Relaxed structures: Pm-3m TiTc(100) on Pnma Cr3C2(001)

8 cells of TiTc(100) on 5 of Cr3C2(001), with [010] along [1-10]; the film is strained by +1.0% and −1.7% in the plane and +0.4% along its normal. The learned potential PET-MAD placed the film on the substrate, for up to three pairs of terminations. DFT then relaxed up to 6 Å on each side of the interface, with the rest of the substrate held and the rest of the film rigid, and the same atoms of each slab alone.

The interface (40 C, 60 Cr, 32 Tc and 32 Ti atoms), relaxed in r2SCAN+rVV10:
164
Lattice="2.7898 5.4321 0 -11.1592 5.4321 0 0 0 35.84" pbc="T T F"
C -6.281 3.154 6.839
C -3.492 3.154 6.839
C -0.702 3.154 6.839
C -9.071 8.586 6.839
C -6.281 8.586 6.839
Cr -2.096 1.8 7
Cr 0.694 1.8 7
Cr -7.676 7.232 7
Cr -4.886 7.232 7
Cr -2.096 7.232 7
Cr -7.675 4.395 7.382
Cr -4.885 4.395 7.382
Cr -2.095 4.395 7.382
Cr 0.695 4.395 7.382
Cr -7.675 9.827 7.382
C -0.7 0.463 7.57
C -9.069 5.895 7.57
C -6.279 5.895 7.57
C -3.49 5.895 7.57
C -0.7 5.895 7.57
Cr -3.488 2.804 8.928
Cr -0.698 2.804 8.928
Cr -9.067 8.236 8.928
Cr -6.277 8.236 8.928
Cr -3.488 8.236 8.928
Cr -10.465 6.195 9.144
Cr -7.675 6.195 9.144
Cr -4.885 6.195 9.144
Cr -2.095 6.195 9.144
Cr 0.694 6.195 9.144
C -7.673 4.19 9.373
C -4.883 4.19 9.373
C -2.093 4.19 9.373
C 0.697 4.19 9.373
C -7.673 9.622 9.373
C -0.699 1.323 10.507
C -9.069 6.755 10.507
C -6.279 6.755 10.507
C -3.489 6.755 10.507
C -0.699 6.755 10.507
Cr -9.069 4.733 10.727
Cr -6.279 4.733 10.727
Cr -3.49 4.733 10.727
Cr -0.7 4.733 10.727
Cr 2.09 4.733 10.727
Cr -4.884 2.659 11.105
Cr -2.094 2.659 11.105
Cr 0.695 2.659 11.105
Cr -7.674 8.091 11.105
Cr -4.884 8.091 11.105
C -2.111 4.909 12.248
C 0.691 4.886 12.238
C -7.661 10.314 12.245
C -7.669 4.888 12.255
C -4.891 4.893 12.257
Cr -0.695 1.007 12.511
Cr -0.728 6.45 12.515
Cr -9.049 6.451 12.521
Cr -6.275 6.461 12.542
Cr -3.497 6.463 12.536
Cr -0.721 3.741 13.041
Cr -6.286 3.765 13.113
Cr -3.495 3.753 13.081
Cr -9.054 9.159 13.06
Cr -6.268 9.179 13.102
C -2.11 2.189 13.276
C 0.707 2.181 13.303
C -2.115 7.633 13.326
C -7.662 7.602 13.374
C -4.885 7.611 13.387
Cr 0.691 5.369 14.403
Cr -2.11 5.344 14.532
Cr -10.468 5.37 14.48
Cr -4.859 5.365 14.537
Cr -7.69 5.387 14.561
Cr -3.542 1.996 14.832
Cr -0.675 2.026 14.789
Cr -9.086 7.45 14.869
Cr -6.271 7.481 14.917
Cr -3.473 7.464 14.908
C -3.501 3.994 15.146
C -0.683 4.021 15.072
C -9.083 9.464 15.09
C -6.27 4.029 15.183
C -6.289 9.461 15.176
C -2.136 1.322 15.958
C 0.657 1.466 16.16
C -7.715 6.801 16.191
C -2.083 6.803 16.201
C -4.832 6.904 16.221
Cr -2.077 3.314 16.327
Cr 0.696 3.474 16.419
Cr -4.857 3.376 16.524
Cr 2.039 5.579 16.501
Cr -7.706 8.824 16.488
Cr -0.654 5.449 16.63
Cr -6.186 5.573 16.601
Cr -4.877 8.94 16.603
Cr -9.224 5.511 16.666
Cr -3.494 5.472 16.724
Tc 0.49 1.904 18.28
Tc -4.073 7.455 18.299
Tc -2.673 3.637 18.438
Tc -7.805 6.291 18.36
Tc -1.47 6.62 18.363
Tc 1.85 4.541 18.481
Tc -6.586 8.963 18.526
Tc -5.36 4.686 18.554
Ti -1.791 1.442 19.825
Ti -0.401 4.163 19.836
Ti -10.106 5.521 19.989
Ti -3.226 5.548 20.047
Ti -8.749 8.184 20.039
Ti -7.416 4.125 20.052
Ti -5.985 6.844 20.076
Ti -4.642 2.842 20.156
Tc 0.263 2.119 21.457
Tc -2.459 3.494 21.486
Tc 1.645 4.852 21.462
Tc -8.079 6.199 21.538
Tc -1.09 6.215 21.464
Tc -5.322 4.827 21.583
Tc -3.922 7.53 21.558
Tc -6.697 8.926 21.566
Ti -1.814 1.45 23.019
Ti -0.419 4.164 23.028
Ti -4.595 2.797 23.103
Ti -7.41 4.158 23.098
Ti -10.205 5.53 23.06
Ti -3.191 5.512 23.083
Ti -6.011 6.878 23.105
Ti -8.815 8.244 23.068
Tc 0.275 2.124 24.626
Tc -2.514 3.482 24.626
Tc -5.304 4.84 24.626
Tc 1.67 4.84 24.626
Tc -8.094 6.198 24.626
Tc -1.119 6.198 24.626
Tc -3.909 7.556 24.626
Tc -6.699 8.914 24.626
Ti -1.816 1.445 26.124
Ti -4.606 2.803 26.124
Ti -7.396 4.161 26.124
Ti -0.422 4.161 26.124
Ti -10.186 5.519 26.124
Ti -3.211 5.519 26.124
Ti -6.001 6.877 26.124
Ti -8.791 8.235 26.124
Tc 0.277 2.123 27.76
Tc -2.513 3.481 27.76
Tc -5.302 4.839 27.76
Tc 1.672 4.839 27.76
Tc -8.092 6.197 27.76
Tc -1.118 6.197 27.76
Tc -3.907 7.555 27.76
Tc -6.697 8.913 27.76
Ti -1.812 1.441 29.054
Ti -4.601 2.799 29.054
Ti -7.391 4.157 29.054
Ti -0.417 4.157 29.054
Ti -10.181 5.515 29.054
Ti -3.206 5.515 29.054
Ti -5.996 6.873 29.054
Ti -8.786 8.231 29.054

The strained slab of Pm-3m TiTc(100) alone (32 Tc and 32 Ti atoms), relaxed in r2SCAN+rVV10:
64
Lattice="2.7898 5.4321 0 -11.1592 5.4321 0 0 0 24" pbc="T T F"
Tc -2.164 3.569 6.747
Tc -5.681 4.732 6.748
Tc 2.024 4.936 6.748
Tc -1.494 6.097 6.747
Tc -0.077 2.01 6.753
Tc -7.767 6.306 6.753
Tc -3.58 7.658 6.752
Tc -7.051 8.794 6.753
Ti -1.868 1.43 8.274
Ti -4.581 2.805 8.274
Ti -7.449 4.142 8.283
Ti -0.398 4.175 8.274
Ti -10.159 5.526 8.284
Ti -3.26 5.492 8.273
Ti -5.976 6.883 8.283
Ti -8.842 8.217 8.283
Tc 0.247 2.115 9.765
Tc -2.51 3.478 9.765
Tc -5.334 4.827 9.764
Tc 1.676 4.84 9.764
Tc -8.09 6.198 9.77
Tc -1.148 6.188 9.764
Tc -3.905 7.552 9.765
Tc -6.727 8.901 9.77
Ti -1.834 1.438 11.326
Ti -4.614 2.797 11.326
Ti -7.413 4.152 11.329
Ti -0.428 4.157 11.326
Ti -10.193 5.515 11.33
Ti -3.229 5.51 11.325
Ti -6.007 6.871 11.33
Ti -8.809 8.228 11.33
Tc 0.264 2.117 12.878
Tc -2.526 3.475 12.878
Tc -5.316 4.833 12.878
Tc 1.659 4.833 12.878
Tc -8.105 6.191 12.878
Tc -1.131 6.191 12.878
Tc -3.921 7.549 12.878
Tc -6.711 8.907 12.878
Ti -1.828 1.438 14.376
Ti -4.618 2.796 14.376
Ti -7.408 4.154 14.376
Ti -0.433 4.154 14.376
Ti -10.197 5.512 14.376
Ti -3.223 5.512 14.376
Ti -6.013 6.87 14.376
Ti -8.802 8.228 14.376
Tc 0.266 2.116 16.012
Tc -2.524 3.474 16.012
Tc -5.314 4.832 16.012
Tc 1.66 4.832 16.012
Tc -8.104 6.19 16.012
Tc -1.129 6.19 16.012
Tc -3.919 7.548 16.012
Tc -6.709 8.906 16.012
Ti -1.823 1.434 17.306
Ti -4.613 2.792 17.306
Ti -7.403 4.15 17.306
Ti -0.428 4.15 17.306
Ti -10.193 5.508 17.306
Ti -3.218 5.508 17.306
Ti -6.008 6.866 17.306
Ti -8.798 8.224 17.306

The interface (40 C, 60 Cr, 32 Tc and 32 Ti atoms), relaxed in r2SCAN+rVV10:
164
Lattice="2.7898 5.4321 0 -11.1592 5.4321 0 0 0 35.84" pbc="T T F"
Cr -10.46 5.384 6.865
Cr -7.67 5.384 6.865
Cr -4.88 5.384 6.865
Cr -2.09 5.384 6.865
Cr 0.699 5.384 6.865
Cr -3.491 1.985 7.04
Cr -0.701 1.985 7.04
Cr -9.071 7.417 7.04
Cr -6.281 7.417 7.04
Cr -3.491 7.417 7.04
C -6.275 4.061 7.29
C -3.486 4.061 7.29
C -0.696 4.061 7.29
C -9.065 9.493 7.29
C -6.275 9.493 7.29
C -2.095 1.438 8.319
C 0.695 1.438 8.319
C -7.674 6.87 8.319
C -4.884 6.87 8.319
C -2.095 6.87 8.319
Cr -4.882 3.42 8.532
Cr -2.092 3.42 8.532
Cr 0.698 3.42 8.532
Cr -7.671 8.852 8.532
Cr -4.882 8.852 8.532
Cr -9.067 5.496 8.92
Cr -6.277 5.496 8.92
Cr -3.487 5.496 8.92
Cr -0.697 5.496 8.92
Cr 2.093 5.496 8.92
C -6.276 3.276 10.099
C -3.486 3.276 10.099
C -0.697 3.276 10.099
C -9.066 8.708 10.099
C -6.276 8.708 10.099
Cr -2.092 1.73 10.366
Cr 0.698 1.73 10.366
Cr -7.672 7.162 10.366
Cr -4.882 7.162 10.366
Cr -2.092 7.162 10.366
Cr -7.672 4.431 10.905
Cr -4.882 4.431 10.905
Cr -2.093 4.431 10.905
Cr 0.697 4.431 10.905
Cr -7.672 9.864 10.905
C -0.697 0.556 11.17
C -9.066 5.989 11.17
C -6.277 5.989 11.17
C -3.487 5.989 11.17
C -0.697 5.989 11.17
Cr -6.277 8.232 12.347
Cr -3.486 8.233 12.346
Cr -3.486 2.798 12.364
Cr -0.703 2.811 12.352
Cr -9.065 8.241 12.352
Cr -10.468 6.165 12.696
Cr -7.676 6.168 12.692
Cr -4.869 6.175 12.688
Cr -2.098 6.171 12.708
Cr 0.699 6.17 12.7
C -4.867 4.142 12.918
C -7.675 4.156 12.9
C -2.091 4.159 12.926
C 0.7 4.162 12.924
C -7.684 9.589 12.912
C -0.719 1.325 14.027
C -9.068 6.747 14.008
C -6.26 6.756 14.021
C -0.697 6.75 14.039
C -3.5 6.737 14.068
Cr -6.256 4.739 14.2
Cr -9.098 4.721 14.273
Cr -3.491 4.728 14.274
Cr -0.692 4.743 14.256
Cr 2.091 4.743 14.303
Cr -2.109 2.679 14.528
Cr 0.698 2.662 14.465
Cr -7.655 8.102 14.507
Cr -4.873 8.125 14.501
Cr -4.891 2.631 14.557
C -7.689 4.765 15.679
C -2.113 4.917 15.798
C -4.881 5.009 15.785
C 0.724 5.053 15.842
C -7.668 10.406 15.823
Cr -0.695 1.096 16.114
Cr -9.139 6.418 16.069
Cr -6.289 6.446 16.057
Cr -0.665 6.425 16.128
Cr -3.519 6.463 16.167
C 0.717 2.371 16.399
C -7.688 7.718 16.437
Cr -6.235 3.834 16.456
Cr -0.633 3.769 16.506
Cr -3.604 3.724 16.555
Cr -9.056 9.142 16.603
C -2.143 7.739 16.678
Cr -6.114 8.96 16.665
C -5.154 7.36 17.404
C -1.861 2.2 17.681
Tc -9.947 4.933 18.151
Tc -5.096 5.481 18.204
Tc 1.201 5.524 18.215
Tc -7.981 7.049 18.318
Tc 0.233 2.529 18.41
Tc -2.25 4.33 18.358
Tc -1.065 7.2 18.433
Tc -3.604 8.116 18.433
Ti -7.35 4.938 19.769
Ti -5.96 7.693 19.768
Ti -8.789 9.011 19.849
Ti -1.793 2.186 20.028
Ti -0.402 4.902 20.039
Ti -4.489 3.616 20.063
Ti -10.156 6.332 20.133
Ti -3.124 6.293 20.052
Tc -5.282 5.64 21.403
Tc -8.01 6.999 21.42
Tc -3.896 8.371 21.417
Tc -6.66 9.71 21.378
Tc 0.311 2.881 21.503
Tc -2.46 4.271 21.509
Tc 1.668 5.585 21.485
Tc -1.087 7.002 21.527
Ti -1.786 2.219 23.047
Ti -4.589 3.613 23.044
Ti -0.392 4.944 23.044
Ti -7.368 4.956 22.962
Ti -3.199 6.328 23.033
Ti -5.975 7.675 22.96
Ti -8.751 9.016 22.987
Ti -10.144 6.295 23.053
Tc 0.307 2.913 24.571
Tc -2.483 4.271 24.571
Tc -5.273 5.629 24.571
Tc 1.702 5.629 24.571
Tc -8.062 6.987 24.571
Tc -1.088 6.987 24.571
Tc -3.878 8.345 24.571
Tc -6.667 9.703 24.571
Ti -1.785 2.234 26.07
Ti -4.575 3.592 26.07
Ti -7.364 4.95 26.07
Ti -0.39 4.95 26.07
Ti -10.154 6.308 26.07
Ti -3.18 6.308 26.07
Ti -5.97 7.666 26.07
Ti -8.759 9.024 26.07
Tc 0.309 2.912 27.706
Tc -2.481 4.27 27.706
Tc -5.271 5.628 27.706
Tc 1.704 5.628 27.706
Tc -8.061 6.986 27.706
Tc -1.086 6.986 27.706
Tc -3.876 8.344 27.706
Tc -6.666 9.702 27.706
Ti -1.78 2.23 28.999
Ti -4.57 3.588 28.999
Ti -7.36 4.946 28.999
Ti -0.385 4.946 28.999
Ti -10.149 6.304 28.999
Ti -3.175 6.304 28.999
Ti -5.965 7.662 28.999
Ti -8.755 9.02 28.999
